Relaxed point defects in Cu2ZnSiSe4 (I-4)

Each is one defect in a periodic cell, named by the atoms that it adds and removes. Nearby atoms may have rearranged, and its site needn't be the most stable one. Unless it was free, the lattice is the bulk crystal's, which may come from another functional.

One interstitial H atom (Cu12HSe24Si6Zn6, charge +1), loosely relaxed in HSE06:
49
Lattice="2.7799 -8.3398 -5.4702 2.7799 8.3398 -5.4702 8.3398 -2.7799 5.4702" pbc="T T T"
Cu 5.603 -2.825 -8.23
Cu 5.546 2.823 -8.164
Zn 8.468 -0.115 -8.093
Se 4.27 -4.2 -6.771
Se 6.873 -1.372 -6.796
Se 4.289 1.322 -6.803
Si 5.705 -5.438 -5.537
Cu 8.393 -2.778 -5.506
Si 5.593 -0.005 -5.476
Cu 2.804 2.749 -5.506
Cu 2.805 -2.739 -5.447
Si 5.572 5.548 -5.447
H 3.687 -7.553 -4.974
Se 9.813 -1.32 -4.168
Se 6.951 1.291 -4.174
Se 4.232 4.219 -4.176
Se 12.417 -4.336 -4.099
Se 6.969 -4.188 -4.127
Se 4.24 -1.279 -4.147
Se 4.434 -6.694 -4.008
Cu 8.377 -0.021 -2.755
Zn 5.617 2.769 -2.779
Cu 8.37 -5.54 -2.725
Zn 11.12 -2.784 -2.722
Zn 5.58 -2.723 -2.716
Cu 2.808 0.049 -2.741
Se 9.685 -9.643 -1.33
Se 7.087 -6.996 -1.292
Se 4.118 -4.092 -1.307
Se 9.664 -4.12 -1.301
Se 1.523 -1.434 -1.331
Se 7.069 -1.422 -1.305
Se 9.664 1.423 -1.322
Se 4.133 1.455 -1.322
Se 7.062 4.1 -1.326
Cu 10.763 5.185 -0.321
Si 8.382 -8.338 0.033
Cu 5.582 -5.553 0.001
Si 8.36 -2.777 0.006
Cu 5.581 -0.005 0.005
Si 8.327 2.728 -0.006
Se 9.725 -7.016 1.324
Se 7.018 -4.087 1.312
Se 4.164 -1.487 1.312
Se 9.714 -1.466 1.306
Se 6.984 1.452 1.324
Zn 8.348 -5.565 2.732
Cu 5.597 -2.79 2.75
Zn 8.394 0.014 2.698

One interstitial H atom (Cu12HSe24Si6Zn6, atomic moments summing to 0.6 μB), loosely relaxed in HSE06:
49
Lattice="2.7799 -8.3398 -5.4702 2.7799 8.3398 -5.4702 8.3398 -2.7799 5.4702" pbc="T T T"
Cu 5.645 -2.7 -8.338
Zn 8.415 -0.165 -8.013
Cu 5.185 3.062 -7.801
Se 4.271 -4.052 -6.934
Se 6.879 -1.447 -6.691
Se 4.226 1.224 -6.746
Si 5.556 -5.396 -5.506
Cu 2.863 -2.72 -5.505
Cu 2.797 2.756 -5.483
Cu 8.489 -2.796 -5.448
Si 5.605 -0.043 -5.426
Se 4.336 -7.287 -4.198
Se 12.442 -4.26 -4.216
Se 6.94 1.302 -4.157
Se 4.263 4.25 -4.202
Se 7.018 -4.173 -4.148
Se 4.231 -1.281 -4.098
Se 9.845 -1.286 -4.14
H 3.688 -6.22 -3.374
Zn 11.111 -2.852 -2.762
Zn 5.64 -2.761 -2.773
Zn 5.577 2.767 -2.753
Cu 8.353 -5.549 -2.738
Cu 8.357 -0.024 -2.739
Cu 2.796 0.07 -2.71
Se 7.08 4.11 -1.362
Se 9.699 -9.642 -1.341
Se 7.094 -7.023 -1.295
Se 4.169 -4.1 -1.305
Se 9.647 -4.121 -1.298
Se 1.524 -1.452 -1.332
Se 7.038 -1.412 -1.288
Se 9.681 1.426 -1.34
Se 4.092 1.515 -1.324
Cu 11.06 5.496 -0.069
Si 8.414 -8.34 0.024
Cu 5.611 -5.578 0.011
Si 2.836 -2.769 0.003
Si 8.358 -2.756 -0.001
Cu 5.536 0.056 -0.017
Si 8.342 2.748 -0.036
Se 9.77 -6.984 1.289
Se 7.032 -4.082 1.312
Se 4.173 -1.471 1.32
Se 9.684 -1.449 1.327
Se 6.983 1.483 1.287
Zn 8.369 -5.555 2.725
Cu 5.611 -2.77 2.734
Zn 8.372 0.085 2.721

One interstitial H atom (Cu12HSe24Si6Zn6, charge -1), loosely relaxed in HSE06:
49
Lattice="2.7799 -8.3398 -5.4702 2.7799 8.3398 -5.4702 8.3398 -2.7799 5.4702" pbc="T T T"
Cu 5.469 -2.766 -8.227
Se 4.111 -4.146 -6.802
Se 6.868 -1.364 -6.81
Se 4.271 1.329 -6.795
H 6.816 -4.323 -6.664
Si 5.932 -5.215 -5.832
Si 5.568 -0.04 -5.498
Si 11.101 -0.012 -5.461
Cu 2.783 2.737 -5.454
Cu 2.879 -8.237 -5.411
Cu 8.313 -2.791 -5.389
Si 5.53 5.51 -5.445
Se 4.382 -6.709 -4.318
Se 12.456 -4.216 -4.218
Se 4.234 -1.333 -4.156
Se 6.912 1.277 -4.189
Se 9.776 -1.322 -4.138
Se 4.2 4.209 -4.116
Se 6.933 -4.21 -3.995
Zn 5.441 -8.254 -2.83
Cu 2.861 -5.667 -2.819
Cu 2.74 -0.072 -2.752
Cu 8.351 -5.574 -2.655
Zn 5.527 -2.78 -2.667
Zn 11.131 -2.801 -2.736
Cu 8.317 -0.025 -2.736
Zn 5.524 2.648 -2.713
Zn 11.099 2.745 -2.705
Cu 8.307 5.521 -2.704
Se 9.616 -9.708 -1.294
Se 7.012 -7.043 -1.322
Se 4.044 -4.156 -1.307
Se 9.658 -4.112 -1.269
Se 1.445 -1.477 -1.284
Se 7.023 -1.436 -1.266
Se 4.117 1.256 -1.329
Se 9.615 1.408 -1.291
Se 6.983 4.074 -1.31
Cu 5.567 -5.571 -0.013
Si 8.33 -2.787 0.028
Si 8.311 2.773 0.002
Cu 11.054 -5.569 0.085
Cu 5.532 -0.082 0.095
Se 6.986 -4.109 1.332
Se 6.968 1.472 1.332
Se 9.659 -7.079 1.365
Se 4.058 -1.521 1.376
Se 9.66 -1.48 1.352
Zn 8.293 0 2.769
